Relaxed surfaces of TaHfBi (P4/nmm)

Miller indices refer to the conventional cell with roughly a = 3.4 Å, c = 11.6 Å. A slab's termination, or an adsorbate's site, needn't be the most stable one. Unless it was free, the lattice is the bulk crystal's, which may come from another functional.

A (001) slab (2 Bi, 2 Hf and 2 Ta atoms), relaxed in r2SCAN:
6
Lattice="3.5093 0 0 0 3.5093 0 0 0 23.4784" pbc="T T F"
Bi 0.877 0.877 7.521
Hf 2.632 2.632 9.396
Ta 0.877 0.877 11.003
Ta 2.632 2.632 12.475
Hf 0.877 0.877 14.083
Bi 2.632 2.632 15.957

A (001) slab with H added as an adsorbate (8 Bi, 1 H, 8 Hf and 8 Ta atoms), relaxed in r2SCAN with the first 12 atoms held:
25
Lattice="7.0185 0 0 0 7.0185 0 0 0 23.4784" pbc="T T F"
Bi 0.877 0.877 6.271
Bi 4.387 0.877 6.271
Bi 0.877 4.387 6.271
Bi 4.387 4.387 6.271
Hf 2.632 2.632 8.146
Hf 6.141 2.632 8.146
Hf 2.632 6.141 8.146
Hf 6.141 6.141 8.146
Ta 0.877 0.877 9.753
Ta 4.387 0.877 9.753
Ta 0.877 4.387 9.753
Ta 4.387 4.387 9.753
Ta 2.627 2.627 11.217
Ta 6.145 2.628 11.215
Ta 2.627 6.146 11.217
Ta 6.145 6.146 11.215
Hf 4.386 4.387 12.742
Hf 0.876 0.877 12.877
Hf 4.386 0.877 12.862
Hf 0.879 4.387 12.861
Bi 2.669 2.669 14.703
Bi 6.104 2.67 14.699
Bi 2.669 6.105 14.703
Bi 6.104 6.103 14.699
H 0.883 0.877 14.781

A (001) slab with H added as an adsorbate (8 Bi, 1 H, 8 Hf and 8 Ta atoms), relaxed in r2SCAN with the first 12 atoms held:
25
Lattice="7.0185 0 0 0 7.0185 0 0 0 23.4784" pbc="T T F"
Bi 0.877 0.877 6.271
Bi 4.387 0.877 6.271
Bi 0.877 4.387 6.271
Bi 4.387 4.387 6.271
Hf 2.632 2.632 8.146
Hf 6.141 2.632 8.146
Hf 2.632 6.141 8.146
Hf 6.141 6.141 8.146
Ta 0.877 0.877 9.753
Ta 4.387 0.877 9.753
Ta 0.877 4.387 9.753
Ta 4.387 4.387 9.753
Ta 2.632 2.632 11.172
Ta 6.141 2.632 11.235
Ta 2.632 6.141 11.235
Ta 6.141 6.141 11.244
Hf 0.889 0.889 12.84
Hf 4.375 0.889 12.84
Hf 0.889 4.375 12.84
Hf 4.375 4.375 12.84
Bi 2.632 2.632 14.633
Bi 6.141 2.632 14.708
Bi 2.632 6.141 14.708
Bi 6.141 6.141 14.653
H 2.632 2.632 16.439

A (001) slab with H added as an adsorbate (8 Bi, 1 H, 8 Hf and 8 Ta atoms), relaxed in r2SCAN with the first 12 atoms held:
25
Lattice="7.0185 0 0 0 7.0185 0 0 0 23.4784" pbc="T T F"
Bi 0.877 0.877 6.271
Bi 4.387 0.877 6.271
Bi 0.877 4.387 6.271
Bi 4.387 4.387 6.271
Hf 2.632 2.632 8.146
Hf 6.141 2.632 8.146
Hf 2.632 6.141 8.146
Hf 6.141 6.141 8.146
Ta 0.877 0.877 9.753
Ta 4.387 0.877 9.753
Ta 0.877 4.387 9.753
Ta 4.387 4.387 9.753
Ta 2.616 2.632 11.237
Ta 6.157 2.632 11.237
Ta 2.657 6.141 11.245
Ta 6.116 6.141 11.245
H 0.877 6.141 12.037
Hf 4.387 0.887 12.828
Hf 4.387 4.377 12.828
Hf 0.877 0.932 12.895
Hf 0.877 4.332 12.895
Bi 2.658 2.632 14.707
Bi 6.115 2.632 14.707
Bi 2.64 6.141 14.668
Bi 6.133 6.141 14.668
